Relaxed structures from a DFT study of interstitial H in amorphous In-Ga-Zn oxide (In:Ga:Zn = 2:3:1)

They can include metastable forms and reference structures, such as a clean host or a free molecule. Learned potentials proposed many of the starting structures, and made any amorphous part.

A periodic cell (Ga36HIn24O102Zn12, charge -1), relaxed in r2SCAN:
175
Lattice="12.9499 0 0 0 12.9499 0 0 0 12.9499" pbc="T T T"
In 11.602 3.152 0.155
O 7.914 6.412 0.188
O 0.279 6.879 0.169
Ga 0.308 12.798 0.309
Zn 10.121 10.572 0.393
O 0.27 1.772 0.492
O 6.333 8.831 0.613
O 5.036 0.771 0.69
Zn 9.601 5.702 0.799
O 6.77 11.425 0.961
O 1.499 11.585 1.194
In 6.535 5.184 1.251
O 3.085 5.538 1.442
O 10.092 2.104 1.496
In 3.012 0.178 1.634
O 2.611 2.455 1.563
Ga 8.333 2.552 1.604
In 12.274 8.348 1.555
O 5.436 3.404 1.696
O 12.557 4.189 1.737
O 9.436 12.258 1.718
O 12.099 12.558 1.795
In 1.063 5.664 1.878
O 10.437 6.98 1.926
O 1.909 8.463 1.863
Ga 7.675 12.563 2.026
In 3.922 7.722 2.11
Ga 6.6 9.869 2.143
O 8.25 4.316 2.229
O 10.099 9.723 2.18
Ga 10.776 0.711 2.505
O 7.359 1.295 2.569
Zn 5.436 1.384 2.64
In 0.708 2.454 2.593
O 5.63 6.499 2.575
In 3.668 3.946 2.764
O 4.922 9.553 2.847
O 7.715 8.487 3.049
O 4.41 12.502 3.008
O 0.067 6.938 3.127
Ga 9.541 8.219 3.07
In 0.544 11.639 3.128
O 12.793 9.588 3.244
O 1.632 0.581 3.296
Ga 9.534 11.134 3.316
O 7.554 11.235 3.425
O 11.97 1.832 3.545
Zn 11.425 5.967 3.471
O 1.621 4.172 3.642
Ga 1.565 8.712 3.757
Ga 4.06 10.887 3.808
Ga 6.715 7.166 3.888
O 4.359 2.174 4.055
Ga 8.476 4.274 4.11
O 3.087 7.652 4.08
O 10.19 12.728 4.061
O 2.248 10.585 4.159
O 9.241 2.509 4.425
O 8.057 6.088 4.545
O 10.604 7.581 4.521
O 4.42 4.781 4.613
O 10.268 4.909 4.558
Zn 2.815 1.192 4.734
O 9.899 10.059 4.761
In 11.191 3.014 5.021
O 7.045 3.476 5.097
In 11.83 9.288 5.167
O 12.551 11.549 5.195
Zn 6.842 11.71 5.233
Ga 5.233 3.278 5.279
O 5.801 7.699 5.37
O 4.964 11.102 5.397
Ga 1.38 4.348 5.508
In 3.975 6.544 5.593
O 0.848 8.755 5.633
Ga 8.067 1.991 5.745
Ga 9.527 6.565 5.696
Ga 11.069 12.653 5.658
O 6.933 0.577 5.865
O 2.201 2.808 6.031
O 12.525 4.338 6.011
O 1.959 5.985 6.135
O 2.33 0.176 6.267
O 11.349 1.377 6.324
In 1.356 11.317 6.338
O 8.712 8.14 6.462
Ga 9.396 10.007 6.546
O 7.553 10.383 6.578
Ga 6.87 8.453 6.681
Ga 1.117 7.452 6.901
O 5.197 2.748 7.038
O 10.054 11.815 6.96
Ga 4.373 10.755 7.076
O 11.146 9.453 7.244
Ga 1.875 1.621 7.389
O 8.85 2.469 7.38
O 9.899 5.925 7.384
O 2.705 10.239 7.433
Zn 5.813 0.863 7.472
O 12.359 7.02 7.502
O 4.455 5.949 7.578
Ga 12.112 5.152 7.679
O 5.45 9.315 7.674
O 5.204 12.053 8.143
Ga 4.982 4.222 8.177
O 6.987 7.276 8.2
O 0.458 11.744 8.228
In 10.876 1.89 8.271
Zn 6.722 10.774 8.33
O 0.31 1.755 8.423
O 2.197 7.751 8.364
Ga 8.777 6.938 8.513
In 11.442 11.249 8.48
O 0.769 4.854 8.601
O 2.958 1.112 8.829
O 11.282 3.876 8.784
Ga 7.766 2.733 8.868
Ga 11.615 8.047 8.919
O 7.057 1.02 9.02
O 3.402 3.868 9.03
In 5.06 7.71 9.02
O 6.546 4.111 9.139
In 2.55 5.791 9.069
O 9.742 8.414 9.235
O 11.045 0.214 9.42
In 2.095 9.691 9.453
O 12.788 9.341 9.593
O 8.062 10.972 9.613
Zn 0.295 3.367 9.744
In 1.056 0.185 9.785
Zn 4.282 12.717 9.888
O 9.033 3.02 10.149
O 8.665 5.944 10.089
O 4.029 9.133 10.113
Ga 3.26 2.461 10.177
O 4.566 6.073 10.238
O 2.592 11.705 10.222
O 11.683 6.638 10.262
Ga 7.429 12.651 10.267
Ga 9.234 9.768 10.406
In 10.363 4.792 10.497
O 10.792 10.778 10.473
In 6.7 5.672 10.677
O 4.771 1.619 10.78
O 1.449 2.147 10.813
O 6.537 7.881 11.019
O 5.869 12.042 11.027
O 1.887 6.148 11.067
Ga 10.7 12.804 11.225
Ga 12.543 10.155 11.34
O 8.746 0.251 11.354
O 12.444 4.289 11.416
Ga 0.084 6.058 11.41
O 12.827 12.175 11.508
O 1.434 9.658 11.627
Ga 9.021 2.079 11.724
O 10.842 1.691 11.783
O 3.3 3.475 12.04
In 4.916 9.095 11.963
In 3.633 5.593 12.172
O 8.931 9.363 12.162
Zn 2.44 11.305 12.182
O 5.716 4.787 12.306
O 9.935 4.326 12.533
Ga 7.648 8.105 12.514
O 2.347 0.411 12.598
In 5.335 2.602 12.561
H 10.591 12.028 12.646
Ga 1.98 2.25 12.656
O 7.593 2.488 12.841
Zn 1.832 8.232 12.836
Ga 5.453 12.117 12.809
O 3.744 7.63 12.9
O 11.813 9.594 12.921
O 4.165 10.823 12.896

A periodic cell (Ga36HIn24O102Zn12, charge -1), relaxed in HSE06:
175
Lattice="12.9499 0 0 0 12.9499 0 0 0 12.9499" pbc="T T T"
In 11.608 3.142 0.141
O 7.903 6.421 0.214
O 0.289 6.867 0.169
Ga 0.298 12.787 0.313
Zn 10.13 10.535 0.369
O 0.276 1.751 0.475
O 6.346 8.855 0.593
O 5.032 0.769 0.688
Zn 9.605 5.738 0.788
O 6.76 11.436 0.974
O 1.494 11.592 1.2
In 6.529 5.183 1.259
O 10.093 2.118 1.496
O 3.073 5.526 1.45
In 2.996 0.177 1.641
O 2.609 2.435 1.567
Ga 8.334 2.556 1.607
In 12.296 8.337 1.555
O 5.417 3.415 1.688
O 12.609 4.156 1.684
O 9.434 12.291 1.722
O 12.106 12.563 1.809
In 1.059 5.648 1.872
O 10.444 7.014 1.927
O 1.911 8.457 1.871
Ga 7.677 12.57 2.028
In 3.913 7.713 2.124
Ga 6.595 9.872 2.136
O 8.228 4.308 2.24
O 10.079 9.749 2.171
Ga 10.779 0.721 2.498
O 7.348 1.3 2.555
Zn 5.425 1.381 2.633
In 0.706 2.443 2.575
O 5.635 6.514 2.565
In 3.656 3.935 2.76
O 4.918 9.552 2.838
O 7.713 8.5 3.046
O 4.388 12.492 2.997
O 0.068 6.922 3.107
Ga 9.541 8.25 3.068
In 0.548 11.63 3.128
O 12.791 9.582 3.243
O 1.621 0.578 3.298
Ga 9.537 11.159 3.305
O 7.559 11.25 3.425
O 11.966 1.862 3.531
Zn 11.406 6.012 3.496
O 1.618 4.149 3.639
Ga 1.567 8.712 3.764
Ga 4.052 10.881 3.803
Ga 6.716 7.178 3.882
O 4.359 2.176 4.056
Ga 8.479 4.282 4.114
O 3.09 7.65 4.088
O 10.211 12.738 4.056
O 2.243 10.574 4.155
O 9.24 2.524 4.448
O 8.056 6.095 4.53
O 10.588 7.601 4.526
O 4.412 4.777 4.604
O 10.271 4.912 4.554
Zn 2.793 1.21 4.736
O 9.921 10.084 4.745
In 11.19 3.022 5.012
O 7.048 3.489 5.108
In 11.833 9.301 5.168
O 12.569 11.552 5.201
Zn 6.83 11.726 5.231
Ga 5.238 3.283 5.27
O 5.801 7.687 5.369
O 4.949 11.102 5.394
Ga 1.386 4.341 5.498
In 3.977 6.532 5.589
O 0.826 8.715 5.621
Ga 9.493 6.596 5.7
Ga 11.08 12.659 5.65
Ga 8.068 2.01 5.764
O 6.939 0.594 5.871
O 2.194 2.807 6.043
O 12.534 4.323 6.013
O 1.96 5.975 6.13
O 2.316 0.188 6.275
O 11.356 1.387 6.313
O 8.687 8.182 6.409
In 1.345 11.348 6.369
Ga 9.392 10.019 6.518
O 7.55 10.406 6.577
Ga 6.86 8.472 6.67
Ga 1.105 7.432 6.9
O 10.067 11.819 6.947
O 5.196 2.766 7.03
Ga 4.365 10.753 7.075
O 11.138 9.463 7.232
Ga 1.874 1.627 7.4
O 8.855 2.459 7.4
O 9.83 5.947 7.377
O 2.691 10.254 7.439
Zn 5.821 0.873 7.474
O 12.354 6.988 7.528
O 4.46 5.957 7.576
Ga 12.166 5.117 7.691
O 5.442 9.318 7.672
O 5.197 12.056 8.134
Ga 4.987 4.23 8.173
O 6.997 7.315 8.2
O 0.431 11.76 8.237
In 10.897 1.888 8.255
Zn 6.719 10.784 8.32
O 0.312 1.747 8.44
O 2.173 7.736 8.367
Ga 8.763 6.928 8.541
In 11.427 11.252 8.472
O 0.804 4.829 8.614
O 2.958 1.12 8.834
O 11.274 3.877 8.776
Ga 7.775 2.739 8.882
Ga 11.621 8.024 8.943
O 7.057 1.029 9.03
O 3.423 3.879 9.049
In 5.083 7.706 9.024
O 6.553 4.12 9.132
In 2.564 5.795 9.085
O 9.751 8.399 9.238
O 11.017 0.219 9.409
In 2.107 9.668 9.459
O 12.794 9.322 9.601
O 8.048 10.966 9.621
In 1.074 0.175 9.788
Zn 0.307 3.351 9.764
Zn 4.285 12.718 9.89
O 8.652 5.937 10.111
O 4.031 9.101 10.117
Ga 3.271 2.465 10.181
O 9.018 3.04 10.177
O 4.569 6.077 10.241
O 2.592 11.693 10.205
O 11.687 6.618 10.28
Ga 7.427 12.652 10.267
Ga 9.239 9.767 10.39
In 10.361 4.79 10.497
O 10.797 10.774 10.456
In 6.69 5.654 10.686
O 4.775 1.633 10.793
O 1.473 2.126 10.816
O 6.527 7.856 11.027
O 5.871 12.065 11.033
O 1.894 6.128 11.075
Ga 10.691 12.805 11.212
O 8.745 0.25 11.347
Ga 12.556 10.15 11.336
O 12.454 4.27 11.406
Ga 0.091 6.036 11.42
O 12.839 12.164 11.508
O 1.446 9.649 11.622
Ga 9.013 2.07 11.727
O 10.83 1.683 11.792
In 4.908 9.068 11.969
O 3.298 3.472 12.056
O 8.937 9.338 12.135
In 3.635 5.58 12.178
Zn 2.444 11.304 12.174
O 5.716 4.787 12.315
O 9.98 4.362 12.537
Ga 7.645 8.098 12.506
O 2.366 0.395 12.605
In 5.33 2.599 12.572
H 10.597 12.017 12.636
Ga 1.991 2.227 12.658
O 7.598 2.493 12.845
Zn 1.84 8.221 12.839
Ga 5.448 12.114 12.812
O 3.751 7.609 12.916
O 11.834 9.57 12.915
O 4.175 10.808 12.865

A periodic cell (Ga36HIn24O102Zn12, charge -1), relaxed in r2SCAN:
175
Lattice="12.9499 0 0 0 12.9499 0 0 0 12.9499" pbc="T T T"
O 7.771 2.419 0.089
In 11.653 3.137 0.179
O 0.258 6.879 0.195
Ga 0.361 12.828 0.347
O 8.021 6.473 0.366
Zn 9.958 10.36 0.432
O 0.327 1.8 0.519
O 5.099 0.796 0.623
O 6.307 8.809 0.611
Zn 9.693 5.65 0.847
O 6.637 11.442 0.93
O 1.534 11.493 1.125
In 6.643 5.189 1.296
O 3.108 5.522 1.407
In 3.141 0.073 1.497
O 2.709 2.481 1.519
O 9.451 11.984 1.469
In 12.223 8.339 1.592
O 10.262 2.12 1.666
O 5.53 3.419 1.712
O 12.629 4.176 1.748
Ga 8.496 2.506 1.769
O 12.134 12.555 1.822
In 1.084 5.687 1.908
O 1.903 8.406 1.879
Ga 7.739 12.502 1.865
O 10.508 6.895 2.011
In 3.926 7.685 2.109
Ga 6.582 9.891 2.102
O 8.329 4.285 2.308
O 10.18 9.582 2.254
Zn 5.562 1.464 2.54
O 7.479 1.178 2.604
In 0.845 2.469 2.597
O 5.634 6.477 2.575
Ga 11.025 0.808 2.657
In 3.734 3.96 2.756
O 4.894 9.568 2.789
O 7.702 8.479 3.026
O 1.698 0.524 3.11
Ga 9.498 8.095 3.074
In 0.616 11.597 3.084
O 4.322 12.53 3.133
O 0.117 6.948 3.218
O 12.816 9.577 3.238
Ga 9.58 11.108 3.225
O 7.598 11.213 3.339
O 1.698 4.231 3.617
Zn 11.481 6.002 3.647
O 12.178 1.857 3.71
Ga 1.526 8.613 3.779
Ga 4.05 10.824 3.834
Ga 6.711 7.166 3.89
O 4.448 2.148 4
O 10.172 12.749 3.967
O 3.113 7.653 4.085
Ga 8.497 4.269 4.189
O 2.239 10.559 4.184
Zn 3.119 0.796 4.471
O 9.272 2.522 4.507
O 8.077 6.088 4.511
O 4.458 4.786 4.621
O 10.568 7.63 4.581
O 10.289 4.926 4.676
O 9.953 10.257 4.809
In 11.236 3.034 5.096
O 7.039 3.409 5.123
Zn 6.838 11.634 5.127
In 11.82 9.352 5.153
O 12.496 11.565 5.162
Ga 5.202 3.253 5.288
O 5.825 7.672 5.367
O 4.974 11.087 5.395
Ga 1.47 4.434 5.482
In 4.017 6.57 5.629
Ga 10.978 12.607 5.649
Ga 9.457 6.613 5.75
O 0.819 8.781 5.661
Ga 8.095 1.994 5.844
O 2.179 0.291 6.025
O 12.607 4.377 5.998
O 7.178 0.397 6.066
O 2.41 3.045 6.111
O 1.961 6.094 6.121
O 11.161 1.342 6.339
O 8.57 8.208 6.294
In 1.377 11.349 6.266
Ga 9.32 9.931 6.502
O 7.526 10.488 6.65
Ga 6.789 8.54 6.745
Ga 1.1 7.499 6.946
O 5.218 2.634 7.03
Ga 4.466 10.686 7.128
O 9.911 11.864 7.075
Ga 1.788 1.732 7.169
O 11.053 9.467 7.212
O 9.79 6.028 7.439
Zn 5.735 0.8 7.478
O 8.761 2.424 7.525
O 5.18 9.062 7.495
O 2.7 10.362 7.472
O 4.414 5.852 7.578
O 12.336 7.032 7.552
Ga 12.242 5.155 7.683
Zn 7.992 12.125 7.795
O 0.308 11.838 8.008
Ga 5.021 4.156 8.12
O 5.048 12.1 8.114
O 0.221 1.954 8.238
In 10.785 1.978 8.293
O 7.001 7.37 8.272
O 2.113 7.758 8.456
In 11.417 11.158 8.497
O 0.869 4.878 8.609
Ga 8.73 6.926 8.646
O 2.702 1.102 8.653
O 11.28 3.978 8.748
O 7.248 0.647 8.937
O 6.686 4.228 8.895
Ga 11.572 8.002 8.998
Ga 7.671 2.595 9.108
In 2.665 5.761 9.068
O 3.557 3.796 9.152
In 5.122 7.837 9.15
O 9.722 8.434 9.287
O 11.333 0.287 9.41
In 2.039 9.673 9.431
Zn 3.82 12.558 9.493
In 0.777 0.3 9.55
O 12.636 9.452 9.587
O 7.951 10.995 9.559
Zn 0.333 3.405 9.723
Ga 3.215 2.288 10.106
O 9.209 2.854 10.146
O 2.187 11.713 10.14
O 8.651 5.924 10.213
O 4.539 6.131 10.242
O 4.009 9.269 10.157
O 11.696 6.642 10.33
Ga 9.111 9.842 10.367
H 5.772 1.716 10.458
In 10.37 4.758 10.521
Ga 7.264 12.474 10.543
In 6.631 5.58 10.58
O 10.669 10.894 10.569
O 4.452 1.038 10.66
O 6.537 2.333 10.739
O 1.41 2.13 10.788
O 6.482 7.824 11.049
O 1.909 6.031 11.094
Ga 10.767 12.834 11.135
O 8.871 0.108 11.346
O 12.447 4.257 11.398
Ga 0.108 6.023 11.445
Ga 12.484 10.18 11.403
O 1.36 9.63 11.625
O 12.571 12.157 11.69
Ga 9.006 1.958 11.768
O 10.837 1.569 11.964
O 3.471 3.332 11.963
In 4.885 9.135 12.02
O 8.827 9.355 12.117
Zn 2.408 11.324 12.078
In 3.66 5.551 12.188
O 5.764 4.872 12.353
Ga 5.657 12.286 12.437
Ga 7.608 8.038 12.511
O 2.261 0.383 12.583
Ga 2.049 2.239 12.636
In 5.502 2.656 12.579
O 9.989 4.305 12.561
O 4.261 11.066 12.572
O 3.711 7.652 12.894
Zn 1.805 8.244 12.866
O 11.694 9.569 12.93

A periodic cell (Ga36HIn24O102Zn12, charge -1), relaxed in HSE06:
175
Lattice="12.9499 0 0 0 12.9499 0 0 0 12.9499" pbc="T T T"
O 7.783 2.438 0.082
In 11.659 3.131 0.169
O 0.276 6.875 0.196
O 8 6.478 0.362
Zn 9.963 10.342 0.438
Ga 0.352 12.822 0.365
O 0.33 1.79 0.511
O 5.084 0.807 0.62
O 6.322 8.842 0.596
Zn 9.684 5.688 0.823
O 6.615 11.46 0.957
O 1.53 11.507 1.145
In 6.632 5.194 1.293
O 3.097 5.514 1.403
In 3.121 0.088 1.511
O 2.702 2.469 1.521
O 9.44 11.975 1.47
In 12.232 8.333 1.595
O 10.261 2.122 1.667
O 5.512 3.437 1.692
O 12.663 4.16 1.707
Ga 8.499 2.514 1.76
O 12.137 12.564 1.848
In 1.083 5.678 1.9
O 1.913 8.412 1.89
Ga 7.74 12.5 1.878
O 10.501 6.922 2.005
In 3.917 7.676 2.123
Ga 6.572 9.897 2.106
O 8.298 4.279 2.316
O 10.178 9.594 2.264
Zn 5.564 1.488 2.516
O 7.476 1.186 2.582
In 0.84 2.47 2.583
O 5.641 6.494 2.563
Ga 11.031 0.824 2.667
In 3.72 3.952 2.745
O 4.886 9.563 2.784
O 7.697 8.484 3.029
O 1.679 0.532 3.115
Ga 9.493 8.114 3.076
In 0.617 11.592 3.09
O 4.287 12.518 3.132
O 0.112 6.941 3.189
O 12.816 9.573 3.238
Ga 9.583 11.121 3.225
O 7.602 11.216 3.346
O 1.69 4.224 3.609
Zn 11.462 6.031 3.644
O 12.172 1.897 3.7
Ga 1.525 8.61 3.784
Ga 4.038 10.814 3.832
Ga 6.707 7.171 3.893
O 4.455 2.148 3.988
O 10.184 12.757 3.969
O 3.11 7.645 4.09
Ga 8.493 4.273 4.19
O 2.229 10.553 4.196
Zn 3.113 0.799 4.46
O 9.27 2.536 4.532
O 8.072 6.09 4.507
O 4.457 4.778 4.596
O 10.553 7.644 4.582
O 10.288 4.928 4.661
O 9.966 10.277 4.809
In 11.229 3.046 5.093
O 7.043 3.418 5.139
Zn 6.835 11.638 5.139
In 11.82 9.365 5.151
O 12.507 11.569 5.167
Ga 5.207 3.254 5.274
O 5.816 7.654 5.375
O 4.972 11.066 5.387
Ga 1.46 4.434 5.47
In 4.01 6.544 5.618
O 0.794 8.745 5.648
Ga 9.438 6.625 5.745
Ga 10.985 12.61 5.651
Ga 8.097 2.007 5.865
O 2.179 0.296 6.026
O 12.602 4.372 6.004
O 7.183 0.41 6.068
O 2.396 3.048 6.098
O 1.95 6.09 6.112
O 11.172 1.352 6.328
O 8.554 8.222 6.274
In 1.379 11.371 6.274
Ga 9.32 9.934 6.49
Ga 6.782 8.535 6.745
O 7.538 10.498 6.654
Ga 1.087 7.487 6.948
O 5.21 2.637 7.014
Ga 4.457 10.679 7.119
O 9.93 11.877 7.081
Ga 1.792 1.742 7.16
O 11.045 9.482 7.196
O 9.757 6.033 7.425
Zn 5.742 0.798 7.472
O 8.774 2.406 7.547
O 5.193 9.072 7.515
O 2.689 10.357 7.464
O 4.397 5.819 7.556
O 12.334 7.014 7.588
Ga 12.268 5.137 7.695
Zn 8.008 12.124 7.805
O 0.296 11.838 8.001
Ga 5.016 4.143 8.116
O 5.024 12.103 8.091
O 0.229 1.958 8.23
In 10.81 1.975 8.278
O 7.008 7.384 8.279
O 2.096 7.753 8.457
In 11.422 11.145 8.492
O 2.696 1.111 8.644
O 0.891 4.871 8.617
Ga 8.731 6.923 8.652
O 11.279 3.975 8.751
O 7.245 0.644 8.942
O 6.669 4.201 8.916
Ga 11.589 7.976 9.045
Ga 7.678 2.586 9.124
In 2.681 5.766 9.065
O 3.567 3.799 9.171
In 5.154 7.866 9.178
O 9.741 8.419 9.296
O 11.361 0.303 9.413
In 2.047 9.663 9.431
In 0.786 0.303 9.518
Zn 3.812 12.561 9.483
O 12.642 9.437 9.603
O 7.958 10.991 9.57
Zn 0.349 3.399 9.732
Ga 3.219 2.284 10.103
O 2.17 11.709 10.12
O 9.199 2.866 10.166
O 8.643 5.908 10.206
O 4.551 6.145 10.226
O 4.002 9.255 10.172
O 11.702 6.621 10.362
Ga 9.129 9.841 10.361
H 5.772 1.699 10.471
In 10.368 4.751 10.522
O 10.68 10.897 10.543
Ga 7.273 12.473 10.549
O 4.446 1.034 10.649
In 6.627 5.572 10.573
O 1.424 2.109 10.783
O 6.532 2.307 10.758
O 1.923 6.018 11.094
O 6.474 7.826 11.054
Ga 10.783 12.842 11.127
O 8.887 0.106 11.334
O 12.464 4.241 11.397
Ga 12.495 10.179 11.415
Ga 0.124 6 11.459
O 1.369 9.638 11.631
O 12.547 12.139 11.726
Ga 9.007 1.947 11.768
O 10.832 1.57 11.97
O 3.47 3.328 11.975
In 4.875 9.13 12.034
O 8.841 9.342 12.105
Zn 2.414 11.34 12.064
In 3.664 5.549 12.182
O 5.761 4.879 12.344
Ga 7.606 8.046 12.504
O 4.269 11.06 12.542
Ga 5.654 12.29 12.452
O 2.262 0.372 12.595
Ga 2.053 2.223 12.63
In 5.496 2.661 12.575
O 10.033 4.338 12.563
O 3.722 7.643 12.909
Zn 1.813 8.244 12.874
O 11.7 9.546 12.931

A periodic cell (Ga36In24O102Zn12), relaxed in r2SCAN:
174
Lattice="12.9499 0 0 0 12.9499 0 0 0 12.9499" pbc="T T T"
O 11.674 9.656 0.007
O 7.835 2.653 0.145
In 11.662 3.067 0.083
O 0.206 6.879 0.145
O 7.999 6.433 0.271
O 0.364 1.626 0.439
Zn 9.891 10.376 0.446
Ga 0.007 12.751 0.421
O 6.288 8.8 0.604
O 5.222 0.849 0.762
Zn 9.7 5.68 0.808
O 6.633 11.419 0.86
O 1.396 11.709 1.101
In 6.654 5.18 1.291
O 3.059 5.475 1.342
O 2.649 2.462 1.469
O 9.403 11.999 1.475
In 3.016 0.21 1.624
O 12.708 4.076 1.604
In 12.176 8.351 1.577
O 10.315 2.158 1.687
O 5.507 3.453 1.706
Ga 8.563 2.573 1.814
In 1.04 5.672 1.84
O 1.865 8.445 1.844
Ga 7.687 12.526 1.821
O 10.476 6.917 2.018
O 11.982 12.541 1.974
In 3.904 7.723 2.082
Ga 6.571 9.877 2.103
O 8.368 4.353 2.334
O 10.146 9.606 2.252
O 5.617 6.492 2.531
O 7.536 1.211 2.578
Zn 5.639 1.587 2.604
In 0.792 2.472 2.61
In 3.697 3.976 2.727
Ga 10.946 0.881 2.796
O 4.879 9.56 2.776
O 7.684 8.483 3.018
Ga 9.484 8.129 3.101
In 0.565 11.623 3.147
O 4.256 12.525 3.14
O 0.096 6.938 3.158
O 12.775 9.596 3.236
Ga 9.542 11.143 3.231
O 1.646 0.575 3.276
O 7.545 11.237 3.3
O 1.668 4.201 3.624
Zn 11.462 6.044 3.682
O 12.146 1.898 3.796
Ga 1.472 8.606 3.751
Ga 3.994 10.805 3.792
Ga 6.691 7.155 3.86
O 4.413 2.198 3.969
O 3.074 7.676 4.051
O 10.099 12.776 4.057
Ga 8.503 4.324 4.214
O 2.184 10.589 4.186
Zn 3.184 0.792 4.54
O 8.09 6.145 4.536
O 9.24 2.555 4.565
O 4.389 4.859 4.574
O 10.565 7.649 4.596
O 10.302 4.952 4.726
O 9.918 10.228 4.781
O 6.966 3.487 4.993
Zn 6.752 11.739 5.067
In 11.202 3.054 5.212
In 11.801 9.376 5.177
O 12.512 11.64 5.219
Ga 5.136 3.342 5.255
O 5.806 7.666 5.336
O 4.937 11.018 5.337
Ga 1.513 4.366 5.513
In 3.973 6.619 5.612
O 0.783 8.727 5.611
Ga 10.953 12.665 5.718
O 6.796 0.566 5.837
Ga 7.904 2.028 5.778
Ga 9.47 6.651 5.785
O 12.649 4.348 6.026
O 2.563 3.006 6.08
O 1.959 6.056 6.155
O 2.61 0.215 6.263
In 1.386 11.46 6.31
O 8.595 8.234 6.392
O 11.163 1.38 6.481
Ga 9.299 10.019 6.503
O 7.463 10.47 6.537
Ga 6.778 8.486 6.712
Ga 1.05 7.477 6.918
O 5.226 2.801 7.006
Ga 4.396 10.62 7.035
O 9.93 11.841 7.061
O 11.039 9.447 7.221
Ga 2.343 1.726 7.345
Zn 5.514 0.877 7.428
O 2.654 10.328 7.446
O 8.518 2.527 7.466
O 9.806 6.021 7.468
O 12.289 7.024 7.522
O 5.193 9.055 7.485
O 4.41 5.979 7.598
Ga 12.189 5.147 7.679
Zn 7.173 11.671 7.991
O 5.145 11.969 8.036
Ga 4.945 4.267 8.126
O 0.342 11.737 8.119
O 0.793 1.817 8.309
In 10.384 1.957 8.337
O 6.964 7.304 8.254
O 2.025 7.8 8.452
In 11.375 11.16 8.476
Ga 8.712 6.951 8.639
O 7.147 0.627 8.721
O 11.309 3.832 8.698
O 0.779 4.925 8.664
O 3.603 1.204 8.828
O 3.355 3.888 8.985
Ga 11.512 8.001 8.964
Ga 7.484 2.524 9.124
In 2.568 5.851 9.081
In 5.077 7.81 9.113
O 6.439 4.082 9.18
O 9.663 8.465 9.308
O 11.336 0.374 9.393
In 1.993 9.718 9.426
In 0.72 0.216 9.647
Zn 0.32 3.319 9.618
O 12.564 9.435 9.61
O 7.742 11.002 9.718
Zn 4.075 12.33 9.661
O 9.159 2.794 10.041
Ga 3.188 2.48 10.094
O 3.976 9.269 10.134
O 8.638 5.866 10.15
O 4.505 6.117 10.245
O 2.275 11.773 10.156
O 11.665 6.599 10.284
Ga 9.015 9.887 10.374
Ga 7.175 12.798 10.442
In 10.371 4.723 10.457
O 10.584 10.945 10.521
In 6.638 5.647 10.637
O 1.475 2.047 10.796
O 6.807 1.86 10.898
O 6.47 7.834 11.036
O 5.507 12.288 11.025
O 1.895 5.95 11.131
Ga 10.654 12.846 11.073
O 12.467 4.167 11.311
O 8.757 0.061 11.393
Ga 0.072 5.957 11.41
Ga 12.421 10.153 11.382
O 1.315 9.668 11.612
O 12.521 12.166 11.644
Ga 8.815 1.951 11.707
O 3.666 3.081 11.811
O 10.69 1.536 11.967
In 4.855 9.113 11.998
O 8.834 9.34 12.122
In 3.683 5.561 12.183
Zn 2.32 11.354 12.164
O 5.742 4.834 12.346
O 2.855 0.348 12.499
O 10.077 4.365 12.515
Ga 7.597 8.05 12.514
Ga 2.132 2.052 12.599
In 5.69 2.604 12.563
Zn 1.771 8.242 12.833
Ga 5.224 12.169 12.827
O 3.677 7.63 12.877
O 4.025 10.792 12.931
